Relaxed structures from a DFT study of these cases:
- a 2-atom W cluster on Rh(111)
- a single W adatom on Rh(111)
- a 3-atom W cluster on Rh(111)
- a 4-atom W cluster on Rh(111)
- a 5-atom W cluster on Rh(111)
- a 6-atom W cluster on Rh(111)

They can include metastable forms and reference structures, such as a clean host or a free molecule. Learned potentials proposed many of the starting structures, and made any amorphous part.

A slab (Rh64W6), relaxed in PBEsol with the first 32 atoms held:
70
Lattice="10.692 0 0 5.346 9.2596 0 0 0 25.047" pbc="T T F"
Rh 1.336 0.772 1.996
Rh 4.01 0.772 1.996
Rh 6.682 0.772 1.996
Rh 9.356 0.772 1.996
Rh 2.673 3.087 1.996
Rh 5.346 3.087 1.996
Rh 8.019 3.087 1.996
Rh 10.692 3.087 1.996
Rh 4.01 5.401 1.996
Rh 6.682 5.401 1.996
Rh 9.356 5.401 1.996
Rh 12.028 5.401 1.996
Rh 5.346 7.716 1.996
Rh 8.019 7.716 1.996
Rh 10.692 7.716 1.996
Rh 13.365 7.716 1.996
Rh 2.673 1.543 4.178
Rh 5.346 1.543 4.178
Rh 8.019 1.543 4.178
Rh 10.692 1.543 4.178
Rh 4.01 3.858 4.178
Rh 6.682 3.858 4.178
Rh 9.356 3.858 4.178
Rh 12.028 3.858 4.178
Rh 5.346 6.173 4.178
Rh 8.019 6.173 4.178
Rh 10.692 6.173 4.178
Rh 13.365 6.173 4.178
Rh 6.682 8.488 4.178
Rh 9.356 8.488 4.178
Rh 12.028 8.488 4.178
Rh 14.702 8.488 4.178
Rh 5.343 0.005 6.311
Rh 6.676 2.325 6.323
Rh 9.348 2.318 6.336
Rh 12.025 2.318 6.332
Rh 2.678 4.628 6.312
Rh 10.701 4.632 6.341
Rh 6.678 6.936 6.341
Rh 9.36 6.943 6.342
Rh 12.034 6.94 6.314
Rh 14.7 6.947 6.313
Rh 5.349 9.251 6.332
Rh 8.027 9.257 6.335
Rh 13.378 9.258 6.301
Rh 4.013 2.314 6.35
Rh 5.341 4.618 6.352
Rh 8.016 4.627 6.351
Rh 6.685 0.768 8.432
Rh 1.349 0.762 8.493
Rh 9.439 0.805 8.54
Rh 10.694 3.084 8.501
Rh 4.057 5.417 8.525
Rh 6.696 5.409 8.516
Rh 9.346 5.394 8.504
Rh 8.003 7.704 8.494
Rh 13.359 7.729 8.506
Rh 3.969 0.763 8.592
Rh 2.655 3.029 8.56
Rh 5.282 3.102 8.633
Rh 8.066 3.106 8.604
Rh 11.985 5.38 8.578
Rh 5.386 7.733 8.571
Rh 10.639 7.71 8.565
W 2.769 4.723 10.45
W 8.108 0.135 10.505
W 6.667 2.285 10.466
W 5.49 0.08 10.57
W 12.063 6.96 10.596
W 14.563 6.967 10.619

A slab (Rh64W6), relaxed in PBEsol with the first 32 atoms held:
70
Lattice="10.692 0 0 5.346 9.2596 0 0 0 25.047" pbc="T T F"
Rh 1.336 0.772 1.996
Rh 4.01 0.772 1.996
Rh 6.682 0.772 1.996
Rh 9.356 0.772 1.996
Rh 2.673 3.087 1.996
Rh 5.346 3.087 1.996
Rh 8.019 3.087 1.996
Rh 10.692 3.087 1.996
Rh 4.01 5.401 1.996
Rh 6.682 5.401 1.996
Rh 9.356 5.401 1.996
Rh 12.028 5.401 1.996
Rh 5.346 7.716 1.996
Rh 8.019 7.716 1.996
Rh 10.692 7.716 1.996
Rh 13.365 7.716 1.996
Rh 2.673 1.543 4.178
Rh 5.346 1.543 4.178
Rh 8.019 1.543 4.178
Rh 10.692 1.543 4.178
Rh 4.01 3.858 4.178
Rh 6.682 3.858 4.178
Rh 9.356 3.858 4.178
Rh 12.028 3.858 4.178
Rh 5.346 6.173 4.178
Rh 8.019 6.173 4.178
Rh 10.692 6.173 4.178
Rh 13.365 6.173 4.178
Rh 6.682 8.488 4.178
Rh 9.356 8.488 4.178
Rh 12.028 8.488 4.178
Rh 14.702 8.488 4.178
Rh 2.681 0.003 6.325
Rh 5.339 0.003 6.325
Rh 8.021 0.008 6.333
Rh 10.69 0.008 6.335
Rh 1.335 2.313 6.301
Rh 4.01 2.308 6.322
Rh 6.685 2.313 6.301
Rh 9.356 2.306 6.347
Rh 5.351 4.626 6.334
Rh 8.017 4.623 6.339
Rh 10.695 4.623 6.339
Rh 13.36 4.626 6.334
Rh 4.01 6.941 6.341
Rh 6.689 6.95 6.335
Rh 9.356 6.947 6.327
Rh 12.023 6.949 6.334
Rh 1.285 0.744 8.494
Rh 6.737 0.743 8.493
Rh 9.357 0.76 8.521
Rh 2.647 3.155 8.529
Rh 5.372 3.155 8.529
Rh 4.01 5.408 8.502
Rh 6.689 5.423 8.496
Rh 9.355 5.392 8.496
Rh 12.023 5.423 8.496
Rh 5.343 7.707 8.497
Rh 13.371 7.707 8.497
Rh 4.011 0.786 8.565
Rh 8.06 3.107 8.617
Rh 10.649 3.108 8.617
Rh 8.014 7.658 8.562
Rh 10.699 7.656 8.559
W 1.403 2.22 10.452
W 6.615 2.217 10.454
W 4.009 2.432 10.593
W 7.991 9.249 10.568
W 10.724 9.245 10.566
W 4.015 0.879 12.443

A slab (Rh64W6, net moment 2.9 μB), relaxed in r2SCAN+rVV10 with the first 32 atoms held:
70
Lattice="10.7147 0 0 5.3573 9.2792 0 0 0 25.1" pbc="T T F"
Rh 1.339 0.774 2
Rh 4.019 0.774 2
Rh 6.696 0.774 2
Rh 9.376 0.774 2
Rh 2.679 3.093 2
Rh 5.357 3.093 2
Rh 8.036 3.093 2
Rh 10.715 3.093 2
Rh 4.019 5.412 2
Rh 6.696 5.412 2
Rh 9.376 5.412 2
Rh 12.054 5.412 2
Rh 5.357 7.732 2
Rh 8.036 7.732 2
Rh 10.715 7.732 2
Rh 13.393 7.732 2
Rh 2.679 1.546 4.187
Rh 5.357 1.546 4.187
Rh 8.036 1.546 4.187
Rh 10.715 1.546 4.187
Rh 4.019 3.866 4.187
Rh 6.696 3.866 4.187
Rh 9.376 3.866 4.187
Rh 12.054 3.866 4.187
Rh 5.357 6.186 4.187
Rh 8.036 6.186 4.187
Rh 10.715 6.186 4.187
Rh 13.393 6.186 4.187
Rh 6.696 8.506 4.187
Rh 9.376 8.506 4.187
Rh 12.054 8.506 4.187
Rh 14.733 8.506 4.187
Rh 5.366 0.005 6.324
Rh 8.027 0.005 6.323
Rh 4.016 2.32 6.334
Rh 6.696 2.309 6.323
Rh 9.377 2.321 6.334
Rh 12.054 6.957 6.334
Rh 2.682 0.011 6.353
Rh 10.711 0.011 6.353
Rh 1.339 2.317 6.359
Rh 2.681 4.64 6.36
Rh 5.349 4.631 6.353
Rh 8.044 4.631 6.353
Rh 10.713 4.641 6.359
Rh 6.697 6.959 6.356
Rh 9.387 6.956 6.353
Rh 14.721 6.956 6.353
Rh 1.339 0.764 8.537
Rh 4.026 5.417 8.537
Rh 6.697 5.431 8.519
Rh 9.367 5.417 8.537
Rh 5.373 7.724 8.519
Rh 8.02 7.723 8.519
Rh 3.974 0.744 8.58
Rh 9.42 0.746 8.579
Rh 6.697 0.774 8.551
Rh 2.627 3.123 8.623
Rh 5.362 3.145 8.579
Rh 8.034 3.144 8.579
Rh 10.768 3.124 8.623
Rh 12.054 5.353 8.624
Rh 10.667 7.709 8.581
Rh 13.441 7.711 8.579
W 4.108 2.272 10.477
W 9.288 2.271 10.48
W 12.059 7.062 10.477
W 5.364 0.005 10.633
W 8.033 0.006 10.635
W 6.698 2.314 10.635

A slab (Rh64W6), relaxed in RPBE with the first 32 atoms held:
70
Lattice="10.9002 0 0 5.4501 9.4399 0 0 0 25.5347" pbc="T T F"
Rh 1.362 0.787 2.035
Rh 4.088 0.787 2.035
Rh 6.812 0.787 2.035
Rh 9.538 0.787 2.035
Rh 2.725 3.147 2.035
Rh 5.45 3.147 2.035
Rh 8.175 3.147 2.035
Rh 10.9 3.147 2.035
Rh 4.088 5.506 2.035
Rh 6.812 5.506 2.035
Rh 9.538 5.506 2.035
Rh 12.262 5.506 2.035
Rh 5.45 7.866 2.035
Rh 8.175 7.866 2.035
Rh 10.9 7.866 2.035
Rh 13.625 7.866 2.035
Rh 2.725 1.573 4.259
Rh 5.45 1.573 4.259
Rh 8.175 1.573 4.259
Rh 10.9 1.573 4.259
Rh 4.088 3.933 4.259
Rh 6.812 3.933 4.259
Rh 9.538 3.933 4.259
Rh 12.262 3.933 4.259
Rh 5.45 6.293 4.259
Rh 8.175 6.293 4.259
Rh 10.9 6.293 4.259
Rh 13.625 6.293 4.259
Rh 6.812 8.653 4.259
Rh 9.538 8.653 4.259
Rh 12.262 8.653 4.259
Rh 14.988 8.653 4.259
Rh 5.458 0.005 6.429
Rh 8.167 0.004 6.428
Rh 4.086 2.36 6.44
Rh 6.812 2.35 6.428
Rh 9.539 2.36 6.44
Rh 6.813 7.08 6.449
Rh 12.263 7.078 6.44
Rh 2.729 0.013 6.455
Rh 10.896 0.013 6.455
Rh 1.362 2.359 6.469
Rh 2.725 4.72 6.469
Rh 5.441 4.71 6.455
Rh 8.184 4.71 6.455
Rh 10.9 4.72 6.469
Rh 9.551 7.077 6.455
Rh 14.975 7.077 6.455
Rh 6.813 5.525 8.65
Rh 5.467 7.857 8.65
Rh 8.159 7.857 8.649
Rh 1.363 0.776 8.674
Rh 4.042 0.755 8.729
Rh 6.813 0.787 8.694
Rh 9.584 0.756 8.727
Rh 5.455 3.202 8.726
Rh 8.172 3.201 8.727
Rh 4.097 5.512 8.674
Rh 9.528 5.512 8.673
Rh 10.85 7.843 8.729
Rh 13.676 7.842 8.726
Rh 2.676 3.174 8.772
Rh 10.947 3.174 8.772
Rh 12.262 5.45 8.772
W 4.194 2.3 10.648
W 12.265 7.202 10.648
W 9.424 2.293 10.653
W 5.473 0.013 10.802
W 8.158 0.007 10.8
W 6.81 2.342 10.8

A slab (Rh64W6, net moment 4.2 μB), relaxed in r2SCAN+rVV10 with the first 32 atoms held:
70
Lattice="10.7147 0 0 5.3573 9.2792 0 0 0 25.1" pbc="T T F"
Rh 1.339 0.774 2
Rh 4.019 0.774 2
Rh 6.696 0.774 2
Rh 9.376 0.774 2
Rh 2.679 3.093 2
Rh 5.357 3.093 2
Rh 8.036 3.093 2
Rh 10.715 3.093 2
Rh 4.019 5.412 2
Rh 6.696 5.412 2
Rh 9.376 5.412 2
Rh 12.054 5.412 2
Rh 5.357 7.732 2
Rh 8.036 7.732 2
Rh 10.715 7.732 2
Rh 13.393 7.732 2
Rh 2.679 1.546 4.187
Rh 5.357 1.546 4.187
Rh 8.036 1.546 4.187
Rh 10.715 1.546 4.187
Rh 4.019 3.866 4.187
Rh 6.696 3.866 4.187
Rh 9.376 3.866 4.187
Rh 12.054 3.866 4.187
Rh 5.357 6.186 4.187
Rh 8.036 6.186 4.187
Rh 10.715 6.186 4.187
Rh 13.393 6.186 4.187
Rh 6.696 8.506 4.187
Rh 9.376 8.506 4.187
Rh 12.054 8.506 4.187
Rh 14.733 8.506 4.187
Rh 2.688 0.001 6.339
Rh 5.348 0.001 6.34
Rh 4.018 2.312 6.334
Rh 6.699 2.318 6.312
Rh 12.051 2.318 6.312
Rh 13.389 4.634 6.35
Rh 9.375 6.962 6.342
Rh 8.037 0.009 6.352
Rh 10.713 0.009 6.352
Rh 9.375 2.31 6.359
Rh 5.362 4.635 6.35
Rh 8.034 4.632 6.355
Rh 10.717 4.633 6.356
Rh 4.018 6.955 6.362
Rh 6.702 6.964 6.352
Rh 12.048 6.964 6.352
Rh 1.286 0.746 8.513
Rh 6.75 0.748 8.512
Rh 9.375 0.763 8.541
Rh 4.018 5.419 8.529
Rh 6.703 5.433 8.523
Rh 9.375 5.404 8.524
Rh 12.047 5.433 8.523
Rh 5.351 7.724 8.525
Rh 13.399 7.725 8.525
Rh 4.018 0.788 8.582
Rh 2.647 3.162 8.55
Rh 5.389 3.162 8.551
Rh 8.028 7.669 8.594
Rh 10.722 7.668 8.593
Rh 8.083 3.113 8.662
Rh 10.667 3.113 8.66
W 1.412 2.217 10.479
W 6.623 2.215 10.48
W 4.017 2.439 10.603
W 8.014 9.267 10.588
W 10.739 9.265 10.587
W 4.022 0.897 12.468

A slab (Rh64W6), relaxed in RPBE with the first 32 atoms held:
70
Lattice="10.9002 0 0 5.4501 9.4399 0 0 0 25.5347" pbc="T T F"
Rh 1.362 0.787 2.035
Rh 4.088 0.787 2.035
Rh 6.812 0.787 2.035
Rh 9.538 0.787 2.035
Rh 2.725 3.147 2.035
Rh 5.45 3.147 2.035
Rh 8.175 3.147 2.035
Rh 10.9 3.147 2.035
Rh 4.088 5.506 2.035
Rh 6.812 5.506 2.035
Rh 9.538 5.506 2.035
Rh 12.262 5.506 2.035
Rh 5.45 7.866 2.035
Rh 8.175 7.866 2.035
Rh 10.9 7.866 2.035
Rh 13.625 7.866 2.035
Rh 2.725 1.573 4.259
Rh 5.45 1.573 4.259
Rh 8.175 1.573 4.259
Rh 10.9 1.573 4.259
Rh 4.088 3.933 4.259
Rh 6.812 3.933 4.259
Rh 9.538 3.933 4.259
Rh 12.262 3.933 4.259
Rh 5.45 6.293 4.259
Rh 8.175 6.293 4.259
Rh 10.9 6.293 4.259
Rh 13.625 6.293 4.259
Rh 6.812 8.653 4.259
Rh 9.538 8.653 4.259
Rh 12.262 8.653 4.259
Rh 14.988 8.653 4.259
Rh 2.734 0.002 6.444
Rh 5.441 0.003 6.444
Rh 1.361 2.358 6.418
Rh 4.088 2.352 6.44
Rh 6.814 2.358 6.418
Rh 9.537 7.082 6.447
Rh 8.176 0.01 6.452
Rh 10.9 0.01 6.452
Rh 9.538 2.352 6.466
Rh 5.455 4.713 6.453
Rh 8.173 4.711 6.459
Rh 10.902 4.712 6.459
Rh 13.62 4.713 6.453
Rh 4.088 7.076 6.458
Rh 6.82 7.085 6.453
Rh 12.255 7.085 6.453
Rh 1.307 0.757 8.662
Rh 4.088 0.8 8.731
Rh 6.869 0.758 8.661
Rh 9.538 0.773 8.677
Rh 2.698 3.219 8.703
Rh 5.477 3.219 8.703
Rh 4.088 5.514 8.661
Rh 6.821 5.529 8.656
Rh 9.537 5.496 8.659
Rh 12.255 5.529 8.656
Rh 8.167 7.806 8.741
Rh 10.909 7.805 8.74
Rh 5.445 7.857 8.656
Rh 13.63 7.857 8.656
Rh 8.217 3.164 8.806
Rh 10.857 3.164 8.805
W 6.723 2.249 10.645
W 1.45 2.252 10.643
W 2.706 0.001 10.763
W 4.087 2.459 10.787
W 10.922 9.438 10.761
W 4.092 0.891 12.667
